Relaxed point defects in InGa3O3N2 (P63/mmc)

Each is one defect in a periodic cell, named by the atoms that it adds and removes. Nearby atoms may have rearranged, and its site needn't be the most stable one. Unless it was free, the lattice is the bulk crystal's, which may come from another functional.

One interstitial Ga atom (Ga43In14N28O42, charge +1), loosely relaxed in r2SCAN:
127
Lattice="-6.5707 -5.6904 0 -8.2133 2.8452 0 -1.6427 2.8452 -22.2127" pbc="T T T"
In -13.142 -0.006 -22.194
In -9.846 0.006 -22.192
In -6.554 -0.005 -22.191
In -8.224 2.839 -22.195
In -11.503 2.856 -22.195
In -4.927 2.865 -22.192
O -11.48 -0.94 -21.075
O -13.142 1.885 -21.078
O -9.865 1.915 -21.079
O -6.567 1.899 -21.107
Ga -8.208 -2.84 -20.97
O -8.205 -0.771 -20.99
O -3.434 1.82 -20.994
O -8.062 4.656 -20.993
Ga -6.565 1.897 -19.161
N -8.21 -2.844 -19.064
Ga -11.489 -0.937 -19.133
Ga -13.132 1.89 -19.137
Ga -9.859 1.904 -19.138
Ga -8.204 -0.85 -19.005
Ga -3.364 1.86 -19.006
Ga -8.131 4.694 -19.006
N -13.107 0.013 -18.616
N -9.88 0.027 -18.617
N -6.526 0.026 -18.62
N -11.501 2.813 -18.617
N -8.206 2.798 -18.621
N -4.969 2.868 -18.62
O -8.209 -1.045 -16.761
O -14.868 -0.9 -16.757
O -3.198 1.952 -16.763
Ga -13.143 0.014 -16.602
Ga -9.862 -0.009 -16.6
Ga -6.561 -0.003 -16.602
Ga -11.482 2.848 -16.602
Ga -8.217 2.845 -16.601
Ga -4.926 2.854 -16.603
O -11.506 -0.946 -16.523
O -4.918 -0.938 -16.52
O -9.848 1.89 -16.514
O -6.571 1.899 -16.507
Ga -8.211 -2.843 -16.324
N -13.159 -0.016 -14.562
N -9.827 -0.014 -14.561
N -6.605 -0.02 -14.563
N -3.285 0.034 -14.561
N -4.889 2.821 -14.564
N -8.207 2.888 -14.554
N -8.211 -2.842 -14.426
Ga -4.932 -0.944 -14.153
Ga -9.85 1.907 -14.157
Ga -6.564 1.898 -14.163
Ga -11.489 -0.957 -14.148
Ga -14.758 -0.948 -14.028
Ga -8.213 -0.922 -14.019
Ga -3.297 1.888 -14.018
O -11.501 -0.948 -12.179
O -4.926 -0.944 -12.182
O -9.867 1.893 -12.189
O -6.557 1.894 -12.19
O -14.786 -0.927 -12.122
O -8.212 -0.946 -12.112
O -3.277 1.903 -12.112
In -11.503 -2.839 -11.085
In -13.13 0.016 -11.087
In -9.874 0.005 -11.088
In -6.55 0.008 -11.086
In -3.291 -0.012 -11.087
In -8.212 2.834 -11.148
In -8.212 -2.832 -11.019
O -13.154 -1.899 -10.054
O -8.212 0.961 -10.055
O -9.871 -1.884 -10.003
O -6.554 -1.883 -10.005
O -1.632 0.927 -10.046
O -11.498 0.951 -10.01
O -4.924 0.954 -10.012
Ga -13.14 -1.89 -8.132
Ga -8.21 0.941 -8.133
Ga -1.651 0.945 -8.126
Ga -9.86 -1.893 -8.029
Ga -6.573 -1.9 -8.035
Ga -11.491 0.948 -8.035
Ga -4.934 0.962 -8.042
N -8.212 2.846 -7.679
N -8.215 -2.877 -7.647
N -11.53 -2.82 -7.633
N -13.137 -0.023 -7.636
N -9.823 0.021 -7.634
N -6.592 0.017 -7.636
N -3.267 0.019 -7.635
O -9.852 -1.894 -5.697
O -6.572 -1.888 -5.688
O -11.502 0.948 -5.679
O -4.92 0.949 -5.675
Ga -8.211 2.848 -5.73
Ga -11.485 -2.854 -5.594
Ga -8.207 -2.827 -5.597
Ga -4.935 -2.831 -5.595
Ga -9.87 -0.001 -5.594
Ga -6.556 0.006 -5.597
Ga -3.289 -0.009 -5.596
O -1.59 0.929 -5.452
O -13.186 -1.925 -5.445
O -8.216 1.007 -5.445
N -11.439 -2.875 -3.575
N -8.212 -2.774 -3.575
N -4.921 -2.793 -3.579
N -9.915 -0.029 -3.575
N -6.534 -0.027 -3.579
N -3.327 -0.011 -3.58
N -8.212 2.851 -3.277
Ga -8.319 -4.668 -3.208
Ga -13.025 -1.838 -3.21
Ga -8.223 0.821 -3.21
Ga -9.857 -1.894 -3.007
Ga -6.559 -1.897 -3.042
Ga -3.292 -1.88 -3.043
Ga -4.936 0.938 -3.045
O -8.489 -4.576 -1.233
O -12.861 -1.737 -1.233
O -8.218 0.627 -1.237
O -9.856 -1.893 -1.064
O -6.543 -1.933 -1.093
O -3.264 -1.855 -1.093
O -4.97 0.949 -1.095
In -8.211 2.845 -1.145

One interstitial Ga atom (Ga43In14N28O42, charge +2, atomic moments summing to 0.8 μB), loosely relaxed in r2SCAN:
127
Lattice="-6.5707 -5.6904 0 -8.2133 2.8452 0 -1.6427 2.8452 -22.2127" pbc="T T T"
In -13.136 0.004 -22.197
In -9.855 0.005 -22.196
In -6.552 0.001 -22.201
In -11.498 2.846 -22.195
In -8.221 2.834 -22.203
In -4.932 2.864 -22.202
O -11.492 -0.946 -21.092
O -13.141 1.897 -21.092
O -9.854 1.905 -21.093
O -6.567 1.9 -21.113
O -8.205 -0.889 -21.037
O -3.329 1.88 -21.039
O -8.164 4.714 -21.039
Ga -8.206 -2.839 -20.879
Ga -6.565 1.901 -19.154
Ga -11.49 -0.938 -19.135
Ga -13.131 1.893 -19.135
Ga -9.859 1.903 -19.138
N -8.206 -2.841 -18.986
Ga -8.203 -0.846 -18.967
Ga -3.362 1.86 -18.967
Ga -8.127 4.692 -18.967
N -13.107 0.014 -18.644
N -9.88 0.025 -18.644
N -6.526 0.028 -18.646
N -11.499 2.815 -18.644
N -8.207 2.8 -18.644
N -4.964 2.867 -18.645
O -8.209 -1.027 -16.777
O -14.855 -0.904 -16.772
O -3.209 1.946 -16.777
O -11.502 -0.944 -16.568
O -4.918 -0.938 -16.566
Ga -13.138 0.016 -16.601
Ga -9.862 -0.003 -16.598
Ga -6.559 0.001 -16.599
O -9.849 1.894 -16.557
Ga -11.484 2.847 -16.6
Ga -8.215 2.843 -16.596
Ga -4.927 2.856 -16.599
O -6.569 1.9 -16.547
Ga -8.211 -2.839 -16.356
N -13.156 -0.011 -14.574
N -9.828 -0.01 -14.571
N -6.6 -0.015 -14.573
N -3.285 0.034 -14.571
N -4.892 2.83 -14.574
N -8.208 2.885 -14.564
N -8.21 -2.841 -14.451
Ga -6.561 1.901 -14.152
Ga -11.488 -0.95 -14.138
Ga -4.929 -0.942 -14.143
Ga -9.852 1.908 -14.145
Ga -14.759 -0.944 -14.033
Ga -8.211 -0.923 -14.025
Ga -3.295 1.892 -14.023
O -11.498 -0.945 -12.181
O -4.926 -0.943 -12.183
O -9.867 1.893 -12.188
O -6.558 1.895 -12.192
O -14.786 -0.926 -12.13
O -8.213 -0.948 -12.12
O -3.279 1.904 -12.118
In -11.501 -2.84 -11.084
In -13.134 0.013 -11.086
In -9.868 0.004 -11.085
In -6.555 0.007 -11.085
In -3.289 -0.007 -11.085
In -8.213 2.839 -11.144
In -8.211 -2.834 -11.025
O -13.151 -1.899 -10.052
O -8.211 0.963 -10.051
O -9.869 -1.886 -10.001
O -6.555 -1.883 -10.004
O -1.633 0.929 -10.045
O -11.499 0.95 -10.012
O -4.928 0.952 -10.012
Ga -13.136 -1.889 -8.134
Ga -8.214 0.94 -8.133
Ga -1.654 0.944 -8.129
Ga -9.862 -1.896 -8.033
Ga -6.572 -1.899 -8.041
Ga -11.493 0.946 -8.043
Ga -4.935 0.954 -8.047
N -8.211 2.848 -7.68
N -8.214 -2.877 -7.637
N -11.529 -2.827 -7.624
N -13.139 -0.023 -7.625
N -9.826 0.019 -7.625
N -6.596 0.016 -7.624
N -3.269 0.015 -7.625
O -9.854 -1.897 -5.668
O -6.574 -1.891 -5.659
O -11.503 0.945 -5.65
Ga -8.211 2.845 -5.742
Ga -11.489 -2.855 -5.593
Ga -8.208 -2.832 -5.598
Ga -4.936 -2.832 -5.591
Ga -9.87 -0.003 -5.594
Ga -6.558 0.002 -5.592
Ga -3.292 -0.012 -5.593
O -4.923 0.947 -5.646
O -13.189 -1.925 -5.422
O -1.592 0.923 -5.428
O -8.215 1.005 -5.421
N -11.447 -2.873 -3.554
N -8.213 -2.782 -3.557
N -4.925 -2.798 -3.553
N -9.91 -0.027 -3.554
N -6.534 -0.023 -3.552
N -3.323 -0.014 -3.554
N -8.213 2.848 -3.284
Ga -8.309 -4.677 -3.232
Ga -13.039 -1.845 -3.232
Ga -8.223 0.833 -3.232
Ga -9.858 -1.897 -3.023
Ga -6.564 -1.897 -3.048
Ga -3.292 -1.886 -3.048
Ga -4.933 0.941 -3.048
O -8.411 -4.621 -1.195
O -12.938 -1.781 -1.195
O -8.218 0.716 -1.197
In -8.211 2.845 -1.168
O -9.855 -1.894 -1.067
O -6.553 -1.933 -1.079
O -3.258 -1.864 -1.078
O -4.966 0.957 -1.078

One interstitial In atom (Ga42In15N28O42, charge +3), loosely relaxed in r2SCAN:
127
Lattice="-6.5707 -5.6904 0 -8.2133 2.8452 0 -1.6427 2.8452 -22.2127" pbc="T T T"
In -13.112 -0.008 -22.197
In -9.859 0.032 -22.195
In -6.546 0.022 -22.208
In -11.52 2.828 -22.195
In -8.206 2.819 -22.206
In -4.953 2.859 -22.206
O -11.466 -0.952 -21.1
O -8.202 -0.795 -21.052
O -3.407 1.834 -21.057
O -13.159 1.878 -21.1
O -9.862 1.929 -21.101
O -6.567 1.901 -21.109
O -8.088 4.668 -21.055
In -8.209 -2.837 -20.87
Ga -11.48 -0.936 -19.124
Ga -13.135 1.887 -19.126
Ga -9.86 1.911 -19.126
Ga -6.564 1.901 -19.143
Ga -8.198 -0.818 -18.887
Ga -3.39 1.847 -18.884
Ga -8.105 4.681 -18.887
N -8.21 -2.842 -18.797
N -13.096 0.013 -18.641
N -9.879 0.035 -18.644
N -6.516 0.032 -18.638
N -11.505 2.807 -18.643
N -8.207 2.795 -18.639
N -4.973 2.876 -18.638
O -8.207 -0.991 -16.752
O -3.243 1.929 -16.753
O -14.824 -0.921 -16.75
O -11.498 -0.941 -16.58
O -4.919 -0.942 -16.576
Ga -13.125 0.017 -16.574
Ga -9.87 0.006 -16.575
Ga -6.546 0.011 -16.572
O -9.852 1.896 -16.578
O -6.57 1.902 -16.558
Ga -11.488 2.833 -16.575
Ga -8.216 2.831 -16.572
Ga -4.942 2.866 -16.571
Ga -8.211 -2.839 -16.42
N -13.151 -0.009 -14.563
N -9.835 -0.005 -14.563
N -6.59 -0.01 -14.562
N -3.284 0.024 -14.563
N -4.9 2.835 -14.562
N -8.211 2.876 -14.557
N -8.211 -2.84 -14.496
Ga -14.766 -0.943 -14.051
Ga -11.488 -0.949 -14.118
Ga -4.928 -0.943 -14.124
Ga -9.851 1.907 -14.124
Ga -6.564 1.903 -14.133
Ga -8.211 -0.927 -14.044
Ga -3.289 1.895 -14.043
O -11.498 -0.946 -12.171
O -4.925 -0.945 -12.174
O -9.865 1.893 -12.178
O -6.559 1.895 -12.182
O -14.788 -0.93 -12.141
O -8.213 -0.95 -12.134
O -3.277 1.903 -12.134
In -11.498 -2.842 -11.092
In -13.135 0.012 -11.093
In -9.866 0.001 -11.092
In -6.557 0.004 -11.093
In -3.29 -0.006 -11.093
In -8.211 2.839 -11.139
In -8.212 -2.834 -11.047
O -13.148 -1.897 -10.051
O -8.212 0.956 -10.051
O -9.865 -1.889 -10.005
O -6.559 -1.888 -10.007
O -1.636 0.935 -10.046
O -11.499 0.95 -10.013
O -4.926 0.952 -10.014
Ga -13.135 -1.889 -8.142
Ga -9.86 -1.896 -8.058
Ga -6.572 -1.902 -8.062
Ga -11.496 0.949 -8.067
Ga -8.213 0.934 -8.142
Ga -1.656 0.947 -8.138
Ga -4.935 0.956 -8.069
N -8.213 2.846 -7.688
N -8.214 -2.871 -7.634
N -11.523 -2.828 -7.627
N -13.137 -0.018 -7.626
N -9.834 0.017 -7.628
N -6.588 0.012 -7.627
N -3.273 0.014 -7.626
Ga -8.212 2.845 -5.763
Ga -11.48 -2.859 -5.619
Ga -8.208 -2.825 -5.621
Ga -4.934 -2.826 -5.615
O -9.853 -1.896 -5.63
O -6.571 -1.892 -5.619
Ga -9.878 -0.006 -5.62
Ga -6.552 -0.003 -5.617
Ga -3.299 -0.012 -5.616
O -11.503 0.948 -5.605
O -4.925 0.947 -5.609
O -13.178 -1.92 -5.438
O -1.602 0.928 -5.44
O -8.216 0.994 -5.438
N -11.451 -2.87 -3.551
N -8.215 -2.788 -3.552
N -9.906 -0.026 -3.551
N -4.919 -2.801 -3.546
N -6.543 -0.031 -3.548
N -3.328 -0.006 -3.547
N -8.213 2.848 -3.4
Ga -8.319 -4.674 -3.306
Ga -13.032 -1.839 -3.306
Ga -8.224 0.822 -3.306
Ga -9.859 -1.896 -3.05
Ga -6.563 -1.907 -3.061
Ga -3.287 -1.879 -3.064
Ga -4.945 0.942 -3.064
In -8.214 2.842 -1.326
O -8.332 -4.662 -1.135
O -9.855 -1.896 -1.082
O -6.561 -1.922 -1.088
O -3.263 -1.872 -1.089
O -13.017 -1.829 -1.133
O -8.22 0.802 -1.138
O -4.956 0.957 -1.089

One interstitial In atom (Ga42In15N28O42, charge +1), loosely relaxed in r2SCAN:
127
Lattice="-6.5707 -5.6904 0 -8.2133 2.8452 0 -1.6427 2.8452 -22.2127" pbc="T T T"
In -13.133 -0.012 -22.198
In -9.844 0.016 -22.199
In -6.552 0.001 -22.195
In -11.514 2.85 -22.2
In -8.222 2.834 -22.198
In -4.933 2.863 -22.196
O -11.454 -0.944 -21.078
O -13.158 1.864 -21.078
O -9.878 1.936 -21.081
O -6.567 1.9 -21.11
In -8.213 -2.838 -20.952
O -8.203 -0.634 -20.935
O -3.551 1.751 -20.937
O -7.946 4.588 -20.938
Ga -6.564 1.903 -19.166
Ga -11.486 -0.932 -19.131
Ga -13.129 1.887 -19.131
Ga -9.864 1.903 -19.135
Ga -8.196 -0.796 -18.942
Ga -3.411 1.835 -18.941
Ga -8.085 4.665 -18.945
N -8.209 -2.844 -18.843
N -13.091 0.02 -18.6
N -9.891 0.035 -18.602
N -6.502 0.04 -18.604
N -11.5 2.797 -18.6
N -8.21 2.777 -18.605
N -4.986 2.884 -18.603
O -8.205 -0.988 -16.737
O -14.823 -0.926 -16.729
O -3.249 1.928 -16.733
Ga -13.128 0.018 -16.581
Ga -9.869 0.004 -16.583
Ga -6.548 0.012 -16.581
Ga -11.49 2.836 -16.582
Ga -8.217 2.832 -16.582
Ga -4.943 2.865 -16.58
Ga -8.212 -2.839 -16.481
O -11.5 -0.942 -16.512
O -4.921 -0.941 -16.513
O -9.852 1.896 -16.502
O -6.572 1.903 -16.493
N -13.156 -0.01 -14.553
N -9.831 -0.009 -14.553
N -6.597 -0.014 -14.552
N -3.287 0.03 -14.552
N -4.896 2.831 -14.551
N -8.212 -2.841 -14.526
N -8.21 2.883 -14.543
Ga -6.563 1.902 -14.152
Ga -11.49 -0.951 -14.138
Ga -14.774 -0.937 -14.066
Ga -8.212 -0.937 -14.059
Ga -4.931 -0.943 -14.141
Ga -9.852 1.908 -14.148
Ga -3.284 1.899 -14.056
O -11.499 -0.946 -12.173
O -4.925 -0.943 -12.175
O -9.865 1.893 -12.182
O -6.558 1.895 -12.183
O -8.212 -0.954 -12.139
O -14.793 -0.924 -12.148
O -3.27 1.906 -12.137
In -8.212 2.842 -11.155
In -11.497 -2.841 -11.095
In -13.135 0.012 -11.096
In -9.865 0.003 -11.096
In -6.557 0.005 -11.095
In -3.288 -0.005 -11.093
In -8.211 -2.834 -11.037
O -13.153 -1.899 -10.053
O -8.211 0.962 -10.053
O -9.865 -1.887 -10.01
O -6.558 -1.886 -10.011
O -11.498 0.949 -10.016
O -1.63 0.931 -10.045
O -4.924 0.953 -10.019
Ga -13.138 -1.892 -8.134
Ga -11.49 0.948 -8.05
Ga -8.212 0.944 -8.134
Ga -1.649 0.944 -8.128
Ga -4.933 0.958 -8.054
Ga -9.859 -1.894 -8.044
Ga -6.571 -1.901 -8.049
N -8.213 -2.876 -7.651
N -8.211 2.848 -7.667
N -11.526 -2.824 -7.639
N -13.136 -0.023 -7.641
N -9.824 0.019 -7.639
N -6.592 0.016 -7.641
N -3.266 0.016 -7.639
O -9.852 -1.897 -5.697
O -6.572 -1.892 -5.688
O -11.501 0.946 -5.678
O -4.923 0.947 -5.678
Ga -8.211 2.845 -5.714
Ga -11.481 -2.859 -5.608
Ga -8.208 -2.827 -5.611
Ga -4.933 -2.83 -5.61
Ga -9.874 -0.006 -5.609
Ga -6.554 0 -5.612
Ga -3.294 -0.012 -5.609
O -13.177 -1.923 -5.455
O -1.599 0.931 -5.46
O -8.217 0.995 -5.455
N -11.439 -2.879 -3.583
N -8.214 -2.773 -3.584
N -4.922 -2.792 -3.589
N -9.921 -0.035 -3.584
N -6.533 -0.03 -3.589
N -3.333 -0.015 -3.589
N -8.215 2.848 -3.337
Ga -8.339 -4.661 -3.24
Ga -13.014 -1.83 -3.241
Ga -8.227 0.801 -3.245
Ga -6.56 -1.899 -3.054
Ga -3.294 -1.881 -3.053
Ga -4.939 0.937 -3.054
Ga -9.859 -1.898 -3.018
O -8.22 0.638 -1.251
O -8.478 -4.584 -1.245
O -12.873 -1.746 -1.244
In -8.213 2.842 -1.228
O -9.857 -1.895 -1.073
O -6.545 -1.932 -1.105
O -3.265 -1.858 -1.105
O -4.969 0.95 -1.105

One interstitial In atom (Ga42In15N28O42, charge +2, atomic moments summing to 0.8 μB), loosely relaxed in r2SCAN:
127
Lattice="-6.5707 -5.6904 0 -8.2133 2.8452 0 -1.6427 2.8452 -22.2127" pbc="T T T"
In -13.122 -0.009 -22.198
In -9.853 0.024 -22.198
In -6.548 0.012 -22.202
In -11.518 2.838 -22.199
In -8.214 2.826 -22.202
In -4.944 2.861 -22.202
O -11.461 -0.948 -21.09
O -13.159 1.872 -21.09
O -9.87 1.932 -21.093
O -6.568 1.901 -21.11
O -8.202 -0.72 -20.988
O -3.479 1.793 -20.99
O -8.022 4.631 -20.99
In -8.213 -2.84 -20.921
Ga -6.565 1.901 -19.153
Ga -11.483 -0.935 -19.126
Ga -13.132 1.886 -19.128
Ga -9.863 1.907 -19.131
Ga -8.197 -0.81 -18.921
Ga -3.401 1.841 -18.919
Ga -8.097 4.674 -18.921
N -8.21 -2.844 -18.826
N -13.094 0.016 -18.62
N -9.885 0.035 -18.623
N -6.51 0.035 -18.621
N -11.504 2.802 -18.621
N -8.209 2.786 -18.622
N -4.98 2.879 -18.62
O -8.206 -0.99 -16.747
O -14.824 -0.923 -16.742
O -3.246 1.928 -16.746
Ga -13.127 0.017 -16.577
Ga -9.869 0.005 -16.579
Ga -6.548 0.011 -16.576
Ga -11.489 2.835 -16.579
Ga -8.216 2.832 -16.577
Ga -4.942 2.864 -16.576
O -11.499 -0.941 -16.545
O -4.921 -0.942 -16.541
O -9.852 1.897 -16.538
O -6.571 1.902 -16.524
Ga -8.212 -2.84 -16.446
N -13.153 -0.01 -14.556
N -9.833 -0.006 -14.557
N -6.594 -0.012 -14.555
N -3.285 0.027 -14.557
N -4.898 2.833 -14.556
N -8.212 -2.84 -14.508
N -8.209 2.88 -14.549
Ga -14.77 -0.939 -14.057
Ga -11.489 -0.95 -14.127
Ga -4.929 -0.943 -14.132
Ga -9.851 1.908 -14.136
Ga -6.563 1.903 -14.141
Ga -8.212 -0.931 -14.05
Ga -3.287 1.897 -14.048
O -11.498 -0.946 -12.171
O -4.925 -0.945 -12.174
O -9.865 1.893 -12.181
O -6.557 1.894 -12.182
O -8.212 -0.953 -12.134
O -14.791 -0.927 -12.143
O -3.273 1.904 -12.133
In -11.497 -2.842 -11.093
In -13.135 0.012 -11.094
In -9.866 0.002 -11.094
In -6.557 0.004 -11.094
In -3.288 -0.007 -11.093
In -8.212 2.84 -11.147
In -8.211 -2.834 -11.041
O -13.151 -1.899 -10.053
O -8.211 0.959 -10.053
O -9.866 -1.888 -10.007
O -6.558 -1.887 -10.008
O -11.498 0.95 -10.014
O -1.632 0.932 -10.046
O -4.925 0.952 -10.016
Ga -13.137 -1.891 -8.138
Ga -9.859 -1.895 -8.051
Ga -6.571 -1.901 -8.055
Ga -11.493 0.948 -8.059
Ga -8.212 0.939 -8.138
Ga -1.652 0.945 -8.133
Ga -4.934 0.957 -8.061
N -8.212 2.846 -7.676
N -8.214 -2.874 -7.643
N -11.524 -2.826 -7.633
N -13.137 -0.021 -7.634
N -9.829 0.018 -7.634
N -6.59 0.014 -7.634
N -3.27 0.015 -7.633
O -9.852 -1.896 -5.665
O -6.572 -1.892 -5.654
Ga -8.21 2.845 -5.735
Ga -11.481 -2.859 -5.614
Ga -8.208 -2.826 -5.617
Ga -4.933 -2.828 -5.612
Ga -9.875 -0.005 -5.615
Ga -6.554 -0.001 -5.614
Ga -3.295 -0.012 -5.612
O -11.502 0.948 -5.643
O -4.924 0.947 -5.644
O -13.176 -1.921 -5.446
O -1.6 0.93 -5.449
O -8.217 0.994 -5.444
N -11.444 -2.875 -3.568
N -8.214 -2.779 -3.569
N -4.92 -2.795 -3.569
N -9.914 -0.03 -3.568
N -6.538 -0.031 -3.568
N -3.33 -0.009 -3.568
N -8.213 2.849 -3.365
Ga -8.327 -4.667 -3.272
Ga -13.022 -1.834 -3.274
Ga -8.226 0.813 -3.273
Ga -6.561 -1.903 -3.058
Ga -3.29 -1.879 -3.059
Ga -4.942 0.94 -3.06
Ga -9.859 -1.897 -3.037
In -8.21 2.844 -1.269
O -8.401 -4.625 -1.2
O -12.945 -1.787 -1.201
O -8.221 0.725 -1.203
O -9.856 -1.895 -1.079
O -6.554 -1.926 -1.095
O -3.265 -1.866 -1.096
O -4.963 0.954 -1.096

O in place of one N atom (Ga42In14N27O43, charge +1), loosely relaxed in r2SCAN:
126
Lattice="-6.5707 -5.6904 0 -8.2133 2.8452 0 -1.6427 2.8452 -22.2127" pbc="T T T"
In -1.643 2.845 -22.209
O -11.501 -0.947 -21.135
O -8.213 -0.947 -21.109
O -13.138 1.898 -21.133
O -9.856 1.895 -21.133
O -6.57 1.897 -21.131
O -3.286 1.896 -21.11
O -8.211 4.742 -21.111
Ga -11.502 -0.941 -19.19
Ga -8.208 -0.893 -19.159
Ga -13.127 1.901 -19.188
Ga -9.851 1.893 -19.187
Ga -6.564 1.898 -19.182
Ga -3.325 1.874 -19.161
Ga -8.162 4.715 -19.161
O -8.208 -2.844 -18.904
N -13.135 0.013 -18.716
N -9.867 -0.003 -18.717
N -6.553 -0.001 -18.718
N -11.485 2.837 -18.714
N -8.215 2.831 -18.716
N -4.93 2.857 -18.717
O -8.212 -1.035 -16.825
O -14.857 -0.905 -16.822
O -3.208 1.941 -16.82
Ga -13.155 0.009 -16.665
Ga -9.854 -0.017 -16.667
Ga -6.574 -0.009 -16.665
O -6.57 1.897 -16.655
Ga -4.916 2.846 -16.666
Ga -11.482 2.856 -16.665
Ga -8.217 2.855 -16.665
O -11.51 -0.946 -16.638
O -4.918 -0.937 -16.638
O -9.849 1.885 -16.638
Ga -8.211 -2.844 -16.421
N -13.16 -0.013 -14.622
N -9.833 -0.013 -14.622
N -6.599 -0.012 -14.625
N -3.284 0.022 -14.62
N -4.902 2.826 -14.624
N -8.208 2.875 -14.623
N -8.213 -2.848 -14.498
Ga -11.493 -0.952 -14.17
Ga -4.932 -0.945 -14.169
Ga -9.849 1.902 -14.169
Ga -6.568 1.899 -14.169
Ga -14.764 -0.953 -14.069
Ga -8.212 -0.929 -14.071
Ga -3.299 1.886 -14.068
O -14.786 -0.947 -12.155
O -11.499 -0.948 -12.206
O -8.212 -0.949 -12.157
O -4.929 -0.946 -12.205
O -9.856 1.898 -12.205
O -6.571 1.898 -12.206
O -3.285 1.899 -12.155
In -11.507 -2.839 -11.083
In -13.137 0.004 -11.088
In -9.861 0.004 -11.088
In -6.564 0.005 -11.083
In -3.287 -0.005 -11.087
In -8.214 2.838 -11.085
In -8.214 -2.844 -11.037
O -13.143 -1.896 -10.027
O -9.868 -1.889 -10.022
O -6.56 -1.89 -10.022
O -11.5 0.948 -10.029
O -4.931 0.949 -10.027
O -1.645 0.935 -10.021
O -8.214 0.95 -10.027
Ga -13.146 -1.898 -8.048
Ga -9.864 -1.896 -8.043
Ga -6.571 -1.896 -8.042
Ga -11.504 0.947 -8.044
Ga -8.218 0.948 -8.048
Ga -4.933 0.947 -8.047
Ga -1.648 0.942 -8.044
N -11.504 -2.846 -7.614
N -8.216 -2.845 -7.624
N -13.143 0 -7.612
N -9.859 0.003 -7.613
N -6.575 0.003 -7.612
N -3.29 0 -7.613
N -8.215 2.846 -7.613
Ga -11.503 -2.844 -5.552
Ga -8.217 -2.848 -5.555
Ga -4.932 -2.846 -5.551
O -13.145 -1.897 -5.551
O -9.858 -1.898 -5.562
O -6.576 -1.898 -5.562
Ga -9.857 0 -5.551
Ga -6.575 0 -5.551
Ga -3.289 -0.001 -5.552
O -11.502 0.947 -5.553
O -4.932 0.948 -5.552
O -1.646 0.948 -5.56
Ga -8.216 2.845 -5.552
O -8.216 0.948 -5.549
N -11.502 -2.843 -3.491
N -8.216 -2.845 -3.493
N -4.932 -2.845 -3.491
N -9.86 0.001 -3.491
N -6.574 -0.001 -3.49
N -3.289 0.001 -3.491
N -8.219 2.846 -3.493
Ga -8.218 -4.745 -3.054
Ga -13.149 -1.9 -3.055
Ga -9.86 -1.898 -3.057
Ga -6.576 -1.9 -3.054
Ga -3.291 -1.898 -3.056
Ga -8.218 0.948 -3.055
Ga -4.933 0.947 -3.056
O -8.21 -4.746 -1.074
O -13.148 -1.898 -1.074
O -9.856 -1.897 -1.082
O -6.571 -1.901 -1.078
O -3.284 -1.897 -1.078
O -4.932 0.949 -1.078
O -8.213 0.954 -1.074
In -11.501 -2.844 -0.021
In -8.213 -2.846 -0.018
In -4.929 -2.846 -0.015
In -9.854 0.001 -0.02
In -6.572 -0.001 -0.016
In -3.286 -0.001 -0.018
